Relaxed structures from a DFT study of RuI2 adsorbed on Al-terminated RuAl(100)

They can include metastable forms and reference structures, such as a clean host or a free molecule. Learned potentials proposed many of the starting structures, and made any amorphous part.

A slab (Al48I2Ru37), relaxed in rev-vdW-DF2 with the first 48 atoms held:
87
Lattice="10.7907 0 0 -4.1503 9.9606 0 0 0 25" pbc="T T F"
Al 0 0 6
Al 4.15 0.83 6
Al 8.3 1.66 6
Al 1.66 2.49 6
Al 5.81 3.32 6
Al -0.83 4.15 6
Al 3.32 4.98 6
Al 7.471 5.81 6
Al 0.83 6.64 6
Al 4.98 7.471 6
Al -1.66 8.3 6
Al 2.49 9.131 6
Ru 2.075 0.415 7.496
Ru 6.225 1.245 7.496
Ru -0.415 2.075 7.496
Ru 3.735 2.905 7.496
Ru 7.886 3.735 7.496
Ru 1.245 4.565 7.496
Ru 5.395 5.395 7.496
Ru -1.245 6.225 7.496
Ru 2.905 7.056 7.496
Ru 7.055 7.886 7.496
Ru 0.415 8.716 7.496
Ru 4.565 9.546 7.496
Al 0 0 8.993
Al 4.15 0.83 8.993
Al 8.3 1.66 8.993
Al 1.66 2.49 8.993
Al 5.81 3.32 8.993
Al -0.83 4.15 8.993
Al 3.32 4.98 8.993
Al 7.471 5.81 8.993
Al 0.83 6.64 8.993
Al 4.98 7.471 8.993
Al -1.66 8.3 8.993
Al 2.49 9.131 8.993
Ru 2.075 0.415 10.489
Ru 6.225 1.245 10.489
Ru -0.415 2.075 10.489
Ru 3.735 2.905 10.489
Ru 7.886 3.735 10.489
Ru 1.245 4.565 10.489
Ru 5.395 5.395 10.489
Ru -1.245 6.225 10.489
Ru 2.905 7.056 10.489
Ru 7.055 7.886 10.489
Ru 0.415 8.716 10.489
Ru 4.565 9.546 10.489
Al 4.142 0.832 11.978
Al 8.309 1.648 11.971
Al 1.68 2.496 11.99
Al 5.791 3.325 11.973
Al -0.811 4.146 11.973
Al 3.301 4.974 11.99
Al 7.462 5.822 11.971
Al 0.838 6.638 11.978
Al 4.975 7.479 11.979
Al -1.658 8.304 11.977
Al 2.489 9.127 11.977
Al -4.145 9.952 11.979
Ru 7.886 3.735 13.385
Ru 2.082 0.408 13.547
Ru 6.235 1.264 13.492
Ru -0.42 2.076 13.512
Ru 5.401 5.394 13.512
Ru -1.255 6.207 13.492
Ru 2.899 7.062 13.547
Ru 7.06 7.859 13.539
Ru 0.415 8.716 13.55
Ru 4.561 9.572 13.539
Ru 3.772 2.915 13.58
Ru 1.208 4.556 13.58
Al 4.181 0.838 14.809
Al 1.656 2.483 14.806
Al 3.324 4.988 14.806
Al 0.8 6.632 14.809
Al 4.986 7.478 14.799
Al -1.671 8.263 14.815
Al 2.501 9.168 14.815
Al 6.635 9.953 14.799
Al 8.294 1.704 14.934
Al 5.933 3.349 14.934
Al -0.953 4.122 14.934
Al 7.477 5.766 14.934
Ru 7.886 3.735 16.424
I 8.014 1.394 17.757
I 7.755 6.076 17.757

A slab (Al48I2Ru37, net moment 0.8 μB), relaxed in rev-vdW-DF2 with the first 48 atoms held:
87
Lattice="10.7907 0 0 -4.1503 9.9606 0 0 0 25" pbc="T T F"
Al 0 0 6
Al 4.15 0.83 6
Al 8.3 1.66 6
Al 1.66 2.49 6
Al 5.81 3.32 6
Al -0.83 4.15 6
Al 3.32 4.98 6
Al 7.471 5.81 6
Al 0.83 6.64 6
Al 4.98 7.471 6
Al -1.66 8.3 6
Al 2.49 9.131 6
Ru 2.075 0.415 7.496
Ru 6.225 1.245 7.496
Ru -0.415 2.075 7.496
Ru 3.735 2.905 7.496
Ru 7.886 3.735 7.496
Ru 1.245 4.565 7.496
Ru 5.395 5.395 7.496
Ru -1.245 6.225 7.496
Ru 2.905 7.056 7.496
Ru 7.055 7.886 7.496
Ru 0.415 8.716 7.496
Ru 4.565 9.546 7.496
Al 0 0 8.993
Al 4.15 0.83 8.993
Al 8.3 1.66 8.993
Al 1.66 2.49 8.993
Al 5.81 3.32 8.993
Al -0.83 4.15 8.993
Al 3.32 4.98 8.993
Al 7.471 5.81 8.993
Al 0.83 6.64 8.993
Al 4.98 7.471 8.993
Al -1.66 8.3 8.993
Al 2.49 9.131 8.993
Ru 2.075 0.415 10.489
Ru 6.225 1.245 10.489
Ru -0.415 2.075 10.489
Ru 3.735 2.905 10.489
Ru 7.886 3.735 10.489
Ru 1.245 4.565 10.489
Ru 5.395 5.395 10.489
Ru -1.245 6.225 10.489
Ru 2.905 7.056 10.489
Ru 7.055 7.886 10.489
Ru 0.415 8.716 10.489
Ru 4.565 9.546 10.489
Al 10.776 0.015 11.972
Al 4.155 0.834 11.978
Al 8.298 1.68 11.99
Al 1.656 2.499 11.978
Al 5.815 3.311 11.978
Al -0.827 4.131 11.99
Al 3.316 4.977 11.978
Al 7.485 5.795 11.972
Al 0.841 6.639 11.979
Al 4.966 7.476 11.97
Al -1.646 8.296 11.97
Al 2.479 9.132 11.979
Ru 7.055 7.886 13.388
Ru 2.06 0.4 13.484
Ru 6.214 1.248 13.55
Ru 1.257 4.562 13.55
Ru 5.41 5.41 13.484
Ru -1.245 6.228 13.513
Ru 2.934 7.062 13.542
Ru 0.386 8.709 13.542
Ru 4.565 9.543 13.513
Ru -0.409 2.038 13.578
Ru 3.735 2.905 13.554
Ru 7.88 3.773 13.578
Al 4.113 0.803 14.821
Al 8.295 1.656 14.806
Al 1.664 2.457 14.81
Al 5.807 3.353 14.81
Al -0.824 4.154 14.806
Al 3.357 5.007 14.821
Al 0.838 6.648 14.798
Al 2.482 9.123 14.798
Al 7.456 5.93 14.93
Al 5.03 7.486 14.929
Al -1.71 8.286 14.929
Al 6.656 9.84 14.931
Ru 7.054 7.884 16.433
I 4.94 6.84 17.743
I -1.624 8.934 17.742

A slab (Al48I2Ru37), relaxed in rev-vdW-DF2 with the first 48 atoms held:
87
Lattice="10.7907 0 0 -4.1503 9.9606 0 0 0 25" pbc="T T F"
Al 0 0 6
Al 4.15 0.83 6
Al 8.3 1.66 6
Al 1.66 2.49 6
Al 5.81 3.32 6
Al -0.83 4.15 6
Al 3.32 4.98 6
Al 7.471 5.81 6
Al 0.83 6.64 6
Al 4.98 7.471 6
Al -1.66 8.3 6
Al 2.49 9.131 6
Ru 2.075 0.415 7.496
Ru 6.225 1.245 7.496
Ru -0.415 2.075 7.496
Ru 3.735 2.905 7.496
Ru 7.886 3.735 7.496
Ru 1.245 4.565 7.496
Ru 5.395 5.395 7.496
Ru -1.245 6.225 7.496
Ru 2.905 7.056 7.496
Ru 7.055 7.886 7.496
Ru 0.415 8.716 7.496
Ru 4.565 9.546 7.496
Al 0 0 8.993
Al 4.15 0.83 8.993
Al 8.3 1.66 8.993
Al 1.66 2.49 8.993
Al 5.81 3.32 8.993
Al -0.83 4.15 8.993
Al 3.32 4.98 8.993
Al 7.471 5.81 8.993
Al 0.83 6.64 8.993
Al 4.98 7.471 8.993
Al -1.66 8.3 8.993
Al 2.49 9.131 8.993
Ru 2.075 0.415 10.489
Ru 6.225 1.245 10.489
Ru -0.415 2.075 10.489
Ru 3.735 2.905 10.489
Ru 7.886 3.735 10.489
Ru 1.245 4.565 10.489
Ru 5.395 5.395 10.489
Ru -1.245 6.225 10.489
Ru 2.905 7.056 10.489
Ru 7.055 7.886 10.489
Ru 0.415 8.716 10.489
Ru 4.565 9.546 10.489
Al 10.777 0.002 11.986
Al 4.134 0.839 11.974
Al 8.309 1.666 11.982
Al 1.653 2.502 11.986
Al 5.811 3.329 11.979
Al -0.832 4.141 11.982
Al 3.325 4.966 11.982
Al 7.463 5.806 11.979
Al 0.843 6.63 11.971
Al 4.995 7.472 11.982
Al -1.674 8.312 11.974
Al 2.505 9.122 11.97
Ru 0.422 8.711 13.391
Ru 2.07 0.418 13.509
Ru 6.21 1.228 13.473
Ru 1.237 4.596 13.547
Ru 5.401 5.392 13.544
Ru -1.235 6.246 13.473
Ru 2.905 7.056 13.513
Ru 4.534 9.541 13.547
Ru -0.431 2.086 13.566
Ru 3.739 2.872 13.564
Ru 7.893 3.73 13.572
Ru 7.088 7.895 13.565
Al 10.78 0.001 14.805
Al 8.255 1.627 14.845
Al 1.655 2.5 14.805
Al 5.808 3.287 14.806
Al -0.817 4.204 14.844
Al 3.316 4.979 14.8
Al 7.501 5.825 14.806
Al 4.98 7.475 14.8
Al 4.161 0.739 14.94
Al -1.57 8.325 14.941
Al 0.827 6.681 14.953
Al 2.452 9.119 14.952
Ru 0.474 8.678 16.335
I 0.147 6.327 17.753
I 2.51 9.904 17.751

A slab (Al48I2Ru37, net moment 0.8 μB), relaxed in rev-vdW-DF2 with the first 48 atoms held:
87
Lattice="10.7907 0 0 -4.1503 9.9606 0 0 0 25" pbc="T T F"
Al 0 0 6
Al 4.15 0.83 6
Al 8.3 1.66 6
Al 1.66 2.49 6
Al 5.81 3.32 6
Al -0.83 4.15 6
Al 3.32 4.98 6
Al 7.471 5.81 6
Al 0.83 6.64 6
Al 4.98 7.471 6
Al -1.66 8.3 6
Al 2.49 9.131 6
Ru 2.075 0.415 7.496
Ru 6.225 1.245 7.496
Ru -0.415 2.075 7.496
Ru 3.735 2.905 7.496
Ru 7.886 3.735 7.496
Ru 1.245 4.565 7.496
Ru 5.395 5.395 7.496
Ru -1.245 6.225 7.496
Ru 2.905 7.056 7.496
Ru 7.055 7.886 7.496
Ru 0.415 8.716 7.496
Ru 4.565 9.546 7.496
Al 0 0 8.993
Al 4.15 0.83 8.993
Al 8.3 1.66 8.993
Al 1.66 2.49 8.993
Al 5.81 3.32 8.993
Al -0.83 4.15 8.993
Al 3.32 4.98 8.993
Al 7.471 5.81 8.993
Al 0.83 6.64 8.993
Al 4.98 7.471 8.993
Al -1.66 8.3 8.993
Al 2.49 9.131 8.993
Ru 2.075 0.415 10.489
Ru 6.225 1.245 10.489
Ru -0.415 2.075 10.489
Ru 3.735 2.905 10.489
Ru 7.886 3.735 10.489
Ru 1.245 4.565 10.489
Ru 5.395 5.395 10.489
Ru -1.245 6.225 10.489
Ru 2.905 7.056 10.489
Ru 7.055 7.886 10.489
Ru 0.415 8.716 10.489
Ru 4.565 9.546 10.489
Al -0.005 0.009 11.978
Al 4.155 0.821 11.979
Al 8.303 1.641 11.991
Al 1.656 2.487 11.978
Al 5.825 3.305 11.973
Al -0.819 4.149 11.98
Al 3.306 4.985 11.971
Al 7.485 5.805 11.97
Al 0.819 6.642 11.98
Al 4.966 7.486 11.973
Al -1.656 8.304 11.978
Al 2.487 9.15 11.991
Ru 5.395 5.395 13.388
Ru 3.751 2.92 13.484
Ru 7.886 3.738 13.514
Ru 1.274 4.572 13.542
Ru -1.274 6.219 13.542
Ru 2.904 7.053 13.514
Ru 7.04 7.871 13.484
Ru 2.075 0.415 13.553
Ru 6.22 1.283 13.578
Ru -0.403 2.072 13.55
Ru 0.403 8.719 13.55
Ru 4.571 9.508 13.578
Al 4.147 0.863 14.81
Al 8.307 1.664 14.806
Al 1.698 2.517 14.821
Al -0.822 4.159 14.798
Al 0.822 6.632 14.798
Al -1.698 8.274 14.821
Al 2.484 9.127 14.806
Al 6.644 9.927 14.81
Al 5.796 3.441 14.932
Al 3.371 4.995 14.929
Al 7.42 5.795 14.929
Al 4.995 7.35 14.932
Ru 5.396 5.395 16.435
I 3.281 4.344 17.738
I 7.509 6.448 17.737

A slab (Al48I2Ru37, net moment 0.8 μB), relaxed in rev-vdW-DF2 with the first 48 atoms held:
87
Lattice="10.7907 0 0 -4.1503 9.9606 0 0 0 25" pbc="T T F"
Al 0 0 6
Al 4.15 0.83 6
Al 8.3 1.66 6
Al 1.66 2.49 6
Al 5.81 3.32 6
Al -0.83 4.15 6
Al 3.32 4.98 6
Al 7.471 5.81 6
Al 0.83 6.64 6
Al 4.98 7.471 6
Al -1.66 8.3 6
Al 2.49 9.131 6
Ru 2.075 0.415 7.496
Ru 6.225 1.245 7.496
Ru -0.415 2.075 7.496
Ru 3.735 2.905 7.496
Ru 7.886 3.735 7.496
Ru 1.245 4.565 7.496
Ru 5.395 5.395 7.496
Ru -1.245 6.225 7.496
Ru 2.905 7.056 7.496
Ru 7.055 7.886 7.496
Ru 0.415 8.716 7.496
Ru 4.565 9.546 7.496
Al 0 0 8.993
Al 4.15 0.83 8.993
Al 8.3 1.66 8.993
Al 1.66 2.49 8.993
Al 5.81 3.32 8.993
Al -0.83 4.15 8.993
Al 3.32 4.98 8.993
Al 7.471 5.81 8.993
Al 0.83 6.64 8.993
Al 4.98 7.471 8.993
Al -1.66 8.3 8.993
Al 2.49 9.131 8.993
Ru 2.075 0.415 10.489
Ru 6.225 1.245 10.489
Ru -0.415 2.075 10.489
Ru 3.735 2.905 10.489
Ru 7.886 3.735 10.489
Ru 1.245 4.565 10.489
Ru 5.395 5.395 10.489
Ru -1.245 6.225 10.489
Ru 2.905 7.056 10.489
Ru 7.055 7.886 10.489
Ru 0.415 8.716 10.489
Ru 4.565 9.546 10.489
Al 4.136 0.835 11.97
Al 8.315 1.655 11.971
Al 1.649 2.492 11.98
Al 5.796 3.336 11.973
Al -0.826 4.154 11.978
Al 3.317 5 11.991
Al 7.466 5.819 11.978
Al 0.835 6.632 11.978
Al 4.983 7.451 11.991
Al -1.665 8.297 11.978
Al 2.505 9.115 11.973
Al -4.139 9.959 11.98
Ru 6.225 1.245 13.388
Ru 2.104 0.422 13.542
Ru -0.444 2.068 13.542
Ru 3.735 2.902 13.514
Ru 7.87 3.721 13.485
Ru 1.234 4.569 13.55
Ru 7.067 7.882 13.55
Ru 0.43 8.73 13.485
Ru 4.566 9.549 13.514
Ru 5.401 5.358 13.578
Ru -1.245 6.226 13.553
Ru 2.9 7.093 13.578
Al 0.008 0.008 14.798
Al 1.652 2.482 14.798
Al -0.867 4.124 14.82
Al 3.314 4.976 14.806
Al 7.474 5.777 14.81
Al 0.826 6.673 14.81
Al 4.987 7.475 14.806
Al -1.623 8.327 14.821
Al 4.201 0.845 14.929
Al 8.25 1.645 14.929
Al 5.825 3.2 14.932
Al 2.475 9.251 14.932
Ru 6.225 1.245 16.433
I 4.107 0.204 17.738
I 8.343 2.285 17.739
